Relaxed surfaces of GdTiO3 (Pnma)

Miller indices refer to the conventional cell with roughly a = 5.7 Å, b = 7.7 Å, c = 5.4 Å. A slab's termination, or an adsorbate's site, needn't be the most stable one. Unless it was free, the lattice is the bulk crystal's, which may come from another functional.

A (010) slab (8 Gd, 24 O and 8 Ti atoms, net moment 49.6 μB), relaxed in r2SCAN with the first 14 atoms held:
40
Lattice="5.3708 0 0 0 5.7148 0 0 0 29.1784" pbc="T T F"
Ti 0 0 11.925
Ti 2.685 2.857 11.925
O 3.728 1.115 12.334
O 4.328 3.972 12.334
O 0.602 0.191 13.838
Gd 5.256 2.441 13.838
O 2.084 3.049 13.838
Gd 2.8 5.298 13.838
O 3.728 1.115 15.341
O 4.328 3.972 15.341
Ti 0 0 15.75
Ti 2.685 2.857 15.75
O 1.043 1.743 16.16
O 1.643 4.6 16.16
O 3.746 1.254 7.885
O 4.31 4.111 7.885
Ti 5.203 0.088 8.166
Ti 2.853 2.946 8.166
O 1.122 1.588 8.535
O 1.564 4.445 8.535
Gd 2.539 0.352 9.908
Gd 0.146 3.209 9.908
O 3.209 2.709 10.051
O 4.847 5.566 10.051
O 1.047 1.71 11.532
O 1.639 4.567 11.532
Gd 2.569 0.42 17.641
Gd 0.116 3.278 17.641
O 3.285 2.663 17.68
O 4.771 5.521 17.68
O 1.008 1.754 19.165
O 1.678 4.612 19.165
Ti 2.699 2.827 19.595
Ti 5.357 5.684 19.595
O 3.697 1.074 20.035
O 4.359 3.932 20.035
Gd 0.015 2.355 21.365
Gd 2.671 5.212 21.365
O 0.617 0.203 21.46
O 2.069 3.061 21.46
